Relaxed structures from a DFT study of an N dangling bond (backed by two Si) near the interface of Si3N4 on Si(001)

They can include metastable forms and reference structures, such as a clean host or a free molecule. Learned potentials proposed many of the starting structures, and made any amorphous part.

A periodic cell (H17N72Si163, charge -1), relaxed in r2SCAN:
252
Lattice="11.5491 0 0 0 11.5491 0 0.5542 0.4135 28.1478" pbc="T T T"
Si 6.58 8.96 0.046
N 11.377 5.011 0.093
N 6.565 10.654 0.12
H 0.081 5.971 0.293
N 4.004 3.935 0.477
N 4.174 0.237 0.579
Si 9.768 0.418 0.825
Si 9.871 4.525 0.949
Si 9.729 8.459 0.967
Si 2.463 3.458 1.148
Si 5.66 3.777 1.13
Si 2.569 11.525 1.237
Si 2.833 7.725 1.331
Si 5.668 11.435 1.415
Si 5.234 7.834 1.554
Si 9.963 2.36 2.215
Si 2.118 5.668 2.348
Si 9.749 6.364 2.358
Si 5.872 5.787 2.494
Si 9.65 10.181 2.5
Si 6.006 1.942 2.551
Si 2.177 9.639 2.577
Si 2.267 1.805 2.712
Si 5.724 9.688 2.925
Si 8.036 2.158 3.719
Si 0.167 6.056 3.69
Si 0.195 2.144 3.789
Si 7.853 6.052 3.763
Si 0.113 9.875 3.776
Si 3.966 5.781 3.885
Si 4.163 1.932 4.043
Si 7.829 9.843 3.957
Si 3.851 9.739 4.222
Si 0.18 4.109 5.106
Si 7.926 4.08 5.108
Si 0.164 7.917 5.144
Si 0.163 0.222 5.197
Si 7.891 0.271 5.221
Si 7.848 7.88 5.242
Si 4.044 3.929 5.292
Si 3.943 7.701 5.32
Si 4.001 0.13 5.491
Si 9.823 4.061 6.512
Si 9.804 0.178 6.601
Si 2.061 4.033 6.558
Si 6.017 4.031 6.554
Si 2.017 7.846 6.616
Si 5.925 7.837 6.601
Si 9.804 7.861 6.554
Si 2.01 0.202 6.69
Si 6.009 0.185 6.682
Si 9.807 2.153 7.914
Si 9.809 5.949 7.935
Si 5.973 2.148 7.976
Si 2.034 2.156 7.984
Si 2.052 5.93 7.96
Si 5.963 5.929 7.958
Si 2.059 9.767 7.977
Si 5.965 9.756 7.974
Si 9.8 9.769 7.953
Si 4.003 2.155 9.293
Si 7.904 2.151 9.315
Si 11.681 2.152 9.348
Si 7.882 5.948 9.311
Si 11.707 5.932 9.337
Si 4.005 5.955 9.287
Si 7.877 9.74 9.341
Si 4.013 9.774 9.306
Si 11.71 9.746 9.355
Si 4.01 0.186 10.594
Si 7.885 0.185 10.603
Si 11.709 0.178 10.627
Si 3.993 4.07 10.681
Si 7.875 4.067 10.715
Si 11.71 4.062 10.743
Si 4.009 7.846 10.699
Si 7.866 7.819 10.74
Si 11.721 7.817 10.748
Si 5.943 0.224 11.922
Si 2.098 0.206 11.957
Si 5.909 4.085 12.044
Si 9.792 11.673 11.968
Si 2.106 4.08 12.098
Si 9.791 4.072 12.093
Si 2.113 7.831 12.122
Si 5.912 7.829 12.101
Si 9.79 7.784 12.109
Si 5.877 2.127 13.314
Si 9.8 2.059 13.269
Si 2.068 9.857 13.331
Si 5.97 9.871 13.278
Si 2.14 2.103 13.355
Si 9.79 9.759 13.356
Si 2.136 5.932 13.603
Si 5.876 5.913 13.562
Si 9.797 5.918 13.596
Si 7.848 2.021 14.53
Si 11.723 2.024 14.595
Si 4.04 10.022 14.574
Si 7.856 9.739 14.678
Si 11.703 9.779 14.716
Si 4.021 2.195 14.793
Si 7.805 5.846 14.923
Si 11.758 5.925 14.99
Si 4.021 5.927 15.118
Si 7.846 11.72 15.925
Si 4.117 8.223 15.978
Si 11.638 11.726 16.024
Si 4.009 0.281 16.128
Si 7.865 3.742 16.079
Si 11.717 3.791 16.099
Si 7.767 7.868 16.149
Si 11.836 7.979 16.248
Si 3.995 3.806 16.576
H 9.609 9.789 17.129
Si 9.679 0.679 17.288
Si 9.797 3.155 17.284
Si 9.738 8.301 17.31
Si 2.356 8.682 17.402
Si 6.026 11.703 17.39
Si 1.988 11.789 17.404
Si 5.905 8.532 17.469
Si 6.172 3.22 17.647
Si 1.808 3.312 17.736
N 6.07 10.135 18.183
N 2.109 10.249 18.263
N 1.627 1.642 18.484
N 6.281 1.552 18.454
N 2.771 7.435 18.552
N 5.655 7.378 18.743
H 6.385 6.673 18.814
N 9.81 4 18.87
N 6.654 4.339 18.944
N 1.342 4.529 18.942
H 11.587 7.184 18.906
H 6.801 10.099 18.907
N 4.022 5.101 19.435
Si 4.18 6.834 19.414
N 11.133 9.892 19.441
Si 9.928 11.156 19.406
Si 1.357 7.334 19.549
Si 9.822 8.714 19.615
Si 8.231 4.068 19.671
Si 11.336 4.25 19.762
Si 1.245 10.152 19.799
Si 0.786 1.369 20.057
N 8.748 10.076 20.119
N 10.672 0.871 20.227
Si 6.422 1.686 20.218
Si 5.374 4.304 20.192
Si 2.477 4.895 20.27
H 10.052 1.649 20.426
N 7.832 2.619 20.607
N 1.637 8.735 20.553
N 5.112 2.707 20.698
N 0.51 2.928 20.658
N 1.751 6.334 20.823
N 1.595 11.537 20.813
H 4.011 10.271 20.869
N 9.297 7.757 20.979
H 6.129 8.662 21.04
N 8.399 5.048 21.082
N 4.161 7.175 21.186
N 10.958 5.069 21.268
N 5.995 0.559 21.498
Si 2.585 7.729 21.538
H 6.529 5.79 21.614
Si 8.354 9.213 21.601
N 5.785 5.106 21.666
Si 9.601 6.15 21.687
N 6.627 9.219 21.733
N 3.099 4.375 21.814
N 3.994 10.397 21.883
Si 11.256 3.488 22.049
Si 8.307 3.588 21.993
Si 4.893 1.795 22.158
Si 4.291 5.707 22.224
Si 2.66 11.474 22.24
Si 5.708 10.572 22.296
N 3.176 1.577 22.358
N 9.791 2.775 22.373
H 11.605 8.776 22.511
Si 2.51 3.107 22.841
H 11.051 11.548 22.805
N 11.317 7.965 23.046
N 2.419 8.081 23.121
N 0.826 3.038 23.218
N 8.979 9.536 23.219
N 9.295 6.414 23.416
N 7.995 3.807 23.697
N 8.229 0.943 23.832
N 5.449 2.031 23.811
Si 9.827 8.079 23.833
N 2.105 10.839 23.812
N 10.905 11.511 23.812
Si 9.109 2.414 23.901
N 4.221 5.953 23.922
Si 1.113 7.425 23.939
N 6.061 10.822 23.999
N 1.365 5.783 24.096
Si 9.234 11.081 24.168
H 4.444 7.921 24.265
Si 2.677 9.247 24.327
Si 6.602 0.88 24.444
N 3.089 3.526 24.373
H 0.607 5.274 24.547
Si 8.393 5.321 24.49
N 4.311 8.831 24.7
Si 11.982 2.743 24.846
Si 2.834 5.199 24.758
Si 0.805 11.538 24.788
N 7.044 6.309 24.873
Si 5.5 5.649 25.029
N 10.279 2.506 25.067
Si 4.476 2.798 25.069
N 1.412 8.433 25.328
Si 5.573 9.774 25.298
N 1.303 1.486 25.532
N 10.106 8.402 25.551
N 5.231 4.147 25.781
N 8.804 10.838 25.827
N 11.94 4.084 25.901
N 9.108 4.876 26.007
N 6.601 1.009 26.181
N 11.9 10.711 26.164
N 3.94 1.736 26.314
Si 10.291 3.717 26.261
N 6.989 8.85 26.277
Si 11.671 9.032 26.27
Si 8.825 9.238 26.345
Si 6.791 7.08 26.449
N 2.816 5.333 26.495
N 4.76 10.595 26.521
N 5.21 6.519 26.582
Si 2.32 1.715 26.939
Si 8.033 0.403 27.035
Si 5.064 0.648 27.006
H 4.043 10.063 26.995
Si 4.455 5.057 27.083
Si 1.408 4.571 27.163
H 10.262 3.223 27.633
Si 8.475 5.016 27.681
N 7.86 6.622 27.652
Si 12.037 11.055 27.849
N 9.16 1.237 27.868
N 2.045 3.171 27.938
H 8.524 7.319 27.961
N 11.63 9.221 28.036
N 2.075 11.871 27.985
N 7.288 3.954 28.062
H 3.002 8.332 28.051
N 8.867 9.042 28.055

A periodic cell (H17N72Si163, charge +1), relaxed in r2SCAN:
252
Lattice="11.5491 0 0 0 11.5491 0 0.5542 0.4135 28.1478" pbc="T T T"
N 11.434 4.996 0.12
Si 6.572 8.918 0.053
N 6.615 10.607 0.137
H 0.061 5.994 0.18
N 3.992 3.992 0.493
N 4.185 0.215 0.567
H 7.068 6.446 0.556
Si 9.738 0.423 0.787
Si 9.692 8.405 0.956
Si 10.03 4.528 1.101
Si 2.451 3.46 1.17
Si 2.575 11.509 1.238
Si 5.576 4.048 1.252
Si 2.784 7.736 1.344
Si 5.691 11.445 1.387
Si 5.17 7.902 1.588
Si 10.023 2.315 2.235
Si 6.099 2.016 2.419
Si 2.099 5.68 2.37
Si 9.771 6.396 2.418
Si 9.618 10.172 2.459
Si 2.163 9.652 2.594
Si 2.301 1.798 2.711
Si 5.815 5.923 2.681
Si 5.726 9.748 2.949
Si 8.067 2.192 3.705
Si 0.182 6.073 3.747
Si 0.246 2.15 3.812
Si 7.878 6.073 3.826
Si 0.089 9.893 3.762
Si 4.234 2.005 3.972
Si 3.881 5.843 3.977
Si 7.836 9.863 3.962
Si 3.844 9.783 4.231
Si 0.193 4.114 5.131
Si 7.941 4.086 5.132
Si 0.171 0.228 5.202
Si 7.904 0.296 5.216
Si 0.165 7.957 5.165
Si 4.058 3.948 5.306
Si 7.86 7.92 5.274
Si 3.936 7.771 5.371
Si 4.043 0.2 5.451
Si 9.837 4.072 6.533
Si 9.814 0.205 6.604
Si 2.075 4.042 6.576
Si 6.027 4.049 6.57
Si 2.009 7.888 6.648
Si 5.934 7.863 6.624
Si 9.815 7.886 6.58
Si 2.044 0.24 6.665
Si 6.026 0.213 6.68
Si 9.815 2.167 7.93
Si 9.819 5.966 7.948
Si 2.041 2.168 7.995
Si 5.983 2.164 7.987
Si 5.974 5.948 7.97
Si 2.062 5.952 7.965
Si 2.079 9.816 7.982
Si 5.978 9.787 7.982
Si 9.808 9.799 7.965
Si 4.012 2.168 9.3
Si 7.912 2.167 9.327
Si 11.72 5.947 9.344
Si 4.013 5.972 9.293
Si 7.893 5.964 9.322
Si 4.026 9.796 9.314
Si 11.69 2.167 9.359
Si 7.887 9.762 9.351
Si 11.724 9.782 9.357
Si 4.02 0.203 10.604
Si 7.892 0.202 10.614
Si 11.716 0.198 10.641
Si 4.001 4.083 10.685
Si 7.883 4.082 10.724
Si 11.719 4.077 10.75
Si 7.875 7.836 10.744
Si 11.735 7.84 10.742
Si 4.02 7.863 10.701
Si 5.951 0.236 11.931
Si 2.107 0.218 11.965
Si 5.915 4.096 12.047
Si 9.798 11.686 11.977
Si 2.115 4.091 12.102
Si 9.8 4.083 12.097
Si 2.123 7.845 12.122
Si 5.921 7.841 12.104
Si 9.803 7.798 12.106
Si 5.883 2.138 13.318
Si 9.807 2.071 13.273
Si 2.076 9.866 13.333
Si 5.977 9.88 13.28
Si 2.147 2.114 13.358
Si 9.798 9.768 13.358
Si 2.143 5.942 13.603
Si 5.882 5.923 13.562
Si 9.806 5.931 13.594
Si 7.854 2.027 14.532
Si 11.729 2.028 14.597
Si 4.048 10.026 14.575
Si 7.863 9.744 14.678
Si 11.71 9.784 14.715
Si 4.026 2.197 14.794
Si 7.812 5.853 14.919
Si 11.765 5.931 14.987
Si 4.028 5.932 15.117
Si 7.85 11.723 15.923
Si 4.122 8.224 15.976
Si 11.645 11.729 16.023
Si 4.015 0.282 16.129
Si 7.87 3.749 16.077
Si 11.72 3.797 16.097
Si 7.769 7.871 16.146
Si 11.843 7.982 16.245
Si 3.997 3.808 16.572
H 9.613 9.792 17.132
Si 9.684 0.682 17.282
Si 9.8 3.155 17.278
Si 9.741 8.302 17.299
Si 2.36 8.678 17.398
Si 6.03 11.698 17.388
Si 1.995 11.785 17.402
Si 5.908 8.531 17.468
Si 6.173 3.217 17.638
Si 1.812 3.306 17.728
N 6.076 10.132 18.186
N 2.113 10.244 18.264
N 6.283 1.549 18.455
N 1.631 1.638 18.483
N 2.772 7.43 18.552
N 5.66 7.373 18.744
H 6.385 6.661 18.799
N 9.81 3.994 18.873
N 6.654 4.331 18.943
N 1.341 4.523 18.938
H 11.581 7.173 18.904
H 6.817 10.097 18.897
N 4.025 5.093 19.439
Si 4.184 6.827 19.404
N 11.131 9.888 19.442
Si 9.928 11.155 19.397
Si 1.354 7.325 19.54
Si 9.823 8.711 19.602
Si 8.23 4.061 19.664
Si 11.337 4.245 19.754
Si 1.244 10.142 19.791
Si 0.785 1.362 20.046
N 8.747 10.075 20.116
N 10.672 0.866 20.229
Si 6.421 1.679 20.211
Si 5.377 4.292 20.185
Si 2.474 4.885 20.259
H 10.051 1.652 20.388
N 7.826 2.616 20.615
N 1.629 8.725 20.556
N 5.111 2.696 20.702
N 0.51 2.921 20.654
N 1.749 6.324 20.818
N 1.592 11.528 20.81
H 4.005 10.23 20.869
N 9.302 7.758 20.977
H 6.134 8.656 21.029
N 8.394 5.045 21.08
N 4.164 7.163 21.185
N 10.954 5.06 21.27
N 6.002 0.552 21.506
Si 2.585 7.714 21.524
H 6.512 5.797 21.592
Si 8.352 9.211 21.586
N 5.791 5.09 21.67
Si 9.597 6.147 21.663
N 6.626 9.205 21.734
N 3.092 4.362 21.811
N 3.993 10.379 21.88
Si 11.25 3.476 22.037
Si 8.299 3.589 21.988
Si 4.895 1.783 22.153
Si 4.288 5.69 22.203
Si 2.657 11.458 22.223
Si 5.705 10.56 22.281
N 3.182 1.557 22.365
N 9.782 2.768 22.372
H 11.599 8.706 22.425
Si 2.509 3.088 22.822
H 11.029 11.536 22.813
N 11.309 7.951 23.037
N 2.416 8.05 23.115
N 0.823 3.017 23.209
N 8.966 9.529 23.225
N 9.264 6.423 23.396
N 8.007 3.806 23.718
N 5.45 2.021 23.82
Si 9.819 8.079 23.808
N 2.102 10.816 23.804
N 10.895 11.5 23.824
N 8.229 0.919 23.872
Si 9.106 2.39 23.885
N 4.22 5.92 23.913
Si 1.101 7.406 23.92
N 6.051 10.807 24.001
N 1.348 5.761 24.079
H 4.431 7.904 24.24
Si 9.233 11.051 24.187
Si 2.662 9.223 24.311
Si 6.593 0.864 24.448
N 3.075 3.503 24.371
H 0.579 5.245 24.489
Si 8.405 5.334 24.457
Si 2.815 5.177 24.732
N 4.294 8.802 24.694
Si 12.002 2.706 24.828
Si 0.807 11.506 24.776
N 7.047 6.256 24.948
N 10.282 2.493 25.049
Si 5.481 5.601 25.019
Si 4.459 2.772 25.064
N 1.402 8.4 25.321
Si 5.542 9.758 25.273
N 1.297 1.452 25.539
N 10.099 8.357 25.539
N 5.219 4.114 25.809
N 11.958 4.035 25.913
N 8.812 10.782 25.868
N 9.204 4.964 25.988
N 6.593 0.986 26.196
Si 10.319 3.704 26.2
N 11.906 10.679 26.153
N 3.927 1.703 26.309
N 6.98 8.787 26.296
Si 11.66 9.003 26.252
Si 6.696 7.06 26.443
Si 8.819 9.161 26.358
N 2.793 5.317 26.474
N 4.773 10.554 26.537
N 5.134 6.518 26.555
Si 2.313 1.686 26.943
Si 5.049 0.619 26.995
H 4.049 10.02 27
Si 8.031 11.92 27.031
Si 4.409 5.052 27.069
Si 1.424 4.538 27.16
H 10.091 3.272 27.586
Si 8.85 5.06 27.673
N 7.604 6.342 27.824
Si 12.016 11.036 27.831
N 9.091 1.312 27.869
N 2.066 3.157 27.946
N 11.577 9.2 28.019
N 2.057 11.854 28
N 7.2 4.866 28.059
H 2.977 8.332 28.056
N 8.806 8.82 28.051

A periodic cell (H17N72Si163, net moment 1 μB), relaxed in r2SCAN:
252
Lattice="11.5491 0 0 0 11.5491 0 0.5542 0.4135 28.1478" pbc="T T T"
Si 6.58 8.967 0.033
N 11.381 4.984 0.11
N 6.585 10.662 0.124
H 0.011 5.975 0.224
N 4.008 3.934 0.479
N 4.179 0.24 0.576
Si 9.771 0.408 0.815
Si 9.886 4.486 0.959
Si 9.728 8.458 0.952
Si 2.463 3.45 1.144
Si 5.648 3.795 1.151
Si 2.573 11.522 1.232
Si 2.826 7.727 1.318
Si 5.672 11.437 1.406
Si 5.227 7.844 1.539
Si 9.971 2.338 2.235
Si 2.116 5.67 2.336
Si 9.742 6.364 2.352
Si 5.861 5.807 2.507
Si 9.646 10.172 2.502
Si 6.024 1.936 2.556
Si 2.176 9.637 2.572
Si 2.272 1.801 2.712
Si 5.723 9.689 2.923
Si 8.044 2.154 3.731
Si 0.167 6.04 3.68
Si 0.209 2.138 3.797
Si 7.856 6.042 3.759
Si 0.112 9.873 3.77
Si 3.955 5.783 3.887
Si 4.169 1.943 4.038
Si 7.825 9.841 3.954
Si 3.849 9.742 4.217
Si 0.181 4.106 5.109
Si 7.929 4.078 5.116
Si 0.157 7.914 5.136
Si 0.167 0.216 5.201
Si 7.895 0.264 5.229
Si 7.848 7.878 5.241
Si 4.044 3.933 5.295
Si 3.943 7.705 5.32
Si 4.009 0.132 5.484
Si 9.827 4.058 6.516
Si 9.809 0.175 6.604
Si 2.063 4.029 6.561
Si 6.018 4.03 6.556
Si 2.014 7.843 6.61
Si 5.926 7.833 6.599
Si 9.804 7.855 6.551
Si 2.018 0.203 6.686
Si 6.012 0.183 6.683
Si 9.81 2.15 7.917
Si 9.809 5.947 7.937
Si 5.975 2.146 7.977
Si 2.037 2.153 7.985
Si 2.052 5.93 7.957
Si 5.963 5.927 7.96
Si 2.064 9.767 7.97
Si 5.969 9.753 7.972
Si 9.802 9.766 7.952
Si 7.906 2.149 9.315
Si 11.684 2.15 9.348
Si 4.006 2.153 9.293
Si 7.884 5.947 9.312
Si 11.709 5.932 9.336
Si 4.005 5.954 9.285
Si 7.88 9.737 9.34
Si 4.016 9.769 9.303
Si 11.713 9.745 9.35
Si 4.013 0.182 10.591
Si 7.887 0.183 10.601
Si 11.712 0.175 10.625
Si 3.995 4.068 10.68
Si 7.876 4.065 10.714
Si 11.713 4.06 10.741
Si 4.011 7.844 10.698
Si 7.868 7.818 10.74
Si 11.725 7.818 10.745
Si 5.945 0.221 11.92
Si 2.101 0.203 11.955
Si 5.91 4.085 12.042
Si 9.795 11.671 11.966
Si 2.108 4.079 12.097
Si 9.794 4.071 12.09
Si 2.116 7.83 12.121
Si 5.914 7.827 12.1
Si 9.794 7.784 12.107
Si 5.878 2.125 13.311
Si 9.803 2.059 13.266
Si 2.071 9.855 13.329
Si 5.973 9.869 13.276
Si 2.143 2.102 13.351
Si 9.793 9.758 13.353
Si 2.138 5.931 13.601
Si 5.878 5.912 13.56
Si 9.8 5.918 13.592
Si 7.85 2.02 14.527
Si 11.725 2.023 14.593
Si 4.043 10.021 14.573
Si 7.859 9.738 14.677
Si 11.705 9.779 14.714
Si 4.023 2.193 14.791
Si 7.808 5.846 14.92
Si 11.761 5.925 14.987
Si 4.024 5.927 15.116
Si 7.849 11.72 15.922
Si 4.119 8.222 15.976
Si 11.639 11.726 16.021
Si 4.012 0.281 16.126
Si 7.868 3.742 16.076
Si 11.72 3.791 16.097
Si 7.77 7.867 16.147
Si 11.839 7.979 16.246
Si 3.997 3.806 16.573
H 9.611 9.79 17.127
Si 9.681 0.68 17.286
Si 9.799 3.155 17.282
Si 9.741 8.302 17.308
Si 2.358 8.682 17.4
Si 6.029 11.703 17.389
Si 1.99 11.789 17.402
Si 5.907 8.531 17.468
Si 6.175 3.22 17.644
Si 1.811 3.311 17.734
N 6.073 10.134 18.181
N 2.109 10.249 18.26
N 1.628 1.642 18.482
N 6.283 1.552 18.453
N 2.772 7.436 18.551
N 5.658 7.377 18.741
H 6.385 6.669 18.808
N 9.812 3.999 18.869
N 6.656 4.338 18.942
N 1.344 4.529 18.94
H 11.586 7.184 18.905
H 6.802 10.098 18.906
N 4.024 5.101 19.436
Si 4.182 6.835 19.411
N 11.131 9.892 19.442
Si 9.927 11.157 19.405
Si 1.357 7.335 19.547
Si 9.822 8.714 19.614
Si 8.233 4.069 19.669
Si 11.338 4.25 19.759
Si 1.245 10.151 19.796
Si 0.785 1.369 20.054
N 8.747 10.077 20.119
N 10.671 0.873 20.226
Si 6.423 1.687 20.215
Si 5.377 4.305 20.19
Si 2.478 4.895 20.268
H 10.05 1.653 20.412
N 7.833 2.62 20.609
N 1.636 8.736 20.554
N 5.112 2.707 20.696
N 0.512 2.928 20.658
N 1.753 6.335 20.822
N 1.594 11.537 20.81
H 4.009 10.259 20.87
N 9.299 7.759 20.982
H 6.127 8.658 21.046
N 8.4 5.05 21.082
N 4.165 7.176 21.185
N 10.959 5.07 21.267
N 5.997 0.562 21.499
Si 2.588 7.729 21.533
H 6.527 5.793 21.611
Si 8.352 9.214 21.598
N 5.787 5.105 21.667
Si 9.602 6.151 21.683
N 6.626 9.218 21.735
N 3.099 4.376 21.815
N 3.994 10.397 21.883
Si 11.256 3.49 22.046
Si 8.306 3.59 21.992
Si 4.892 1.797 22.154
Si 4.293 5.707 22.22
Si 2.66 11.475 22.233
Si 5.707 10.574 22.291
N 3.177 1.577 22.361
N 9.792 2.78 22.378
H 11.606 8.766 22.489
Si 2.51 3.108 22.839
H 11.048 11.56 22.8
N 11.318 7.968 23.044
N 2.423 8.079 23.119
N 0.825 3.04 23.22
N 8.977 9.539 23.221
N 9.296 6.416 23.417
N 7.995 3.809 23.701
N 8.23 0.946 23.835
N 5.45 2.036 23.81
Si 9.827 8.082 23.825
N 2.106 10.838 23.81
N 10.905 11.519 23.808
Si 9.109 2.417 23.901
N 4.222 5.953 23.924
Si 1.114 7.427 23.932
N 6.06 10.826 23.998
N 1.364 5.785 24.094
Si 9.236 11.085 24.163
H 4.446 7.926 24.261
Si 2.678 9.248 24.321
Si 6.602 0.885 24.438
N 3.087 3.527 24.375
H 0.6 5.272 24.526
Si 8.393 5.325 24.483
N 4.311 8.831 24.703
Si 11.981 2.74 24.843
Si 2.832 5.2 24.754
Si 0.806 11.537 24.779
N 7.045 6.309 24.878
Si 5.5 5.648 25.027
N 10.276 2.505 25.076
Si 4.477 2.799 25.064
N 1.414 8.43 25.326
Si 5.572 9.779 25.291
N 1.301 1.484 25.532
N 10.107 8.402 25.548
N 5.234 4.146 25.787
N 8.814 10.847 25.832
N 11.94 4.08 25.904
N 9.108 4.878 26.013
N 6.603 1.014 26.18
N 11.901 10.71 26.156
N 3.941 1.734 26.311
Si 10.294 3.719 26.259
N 6.993 8.854 26.276
Si 11.672 9.031 26.259
Si 8.829 9.242 26.338
Si 6.788 7.085 26.445
N 2.814 5.333 26.496
N 4.774 10.593 26.53
N 5.211 6.519 26.587
Si 2.322 1.71 26.931
Si 8.036 0.413 27.026
Si 5.066 0.651 26.999
H 4.041 10.066 26.986
Si 4.451 5.059 27.079
Si 1.414 4.561 27.16
H 10.259 3.26 27.654
Si 8.479 5.03 27.67
N 7.854 6.624 27.655
Si 12.043 11.051 27.836
N 9.156 1.262 27.871
N 2.05 3.164 27.938
H 8.512 7.325 27.971
H 2.993 8.331 28.038
N 11.632 9.22 28.029
N 2.076 11.868 27.983
N 7.285 3.97 28.075
N 8.867 9.038 28.051
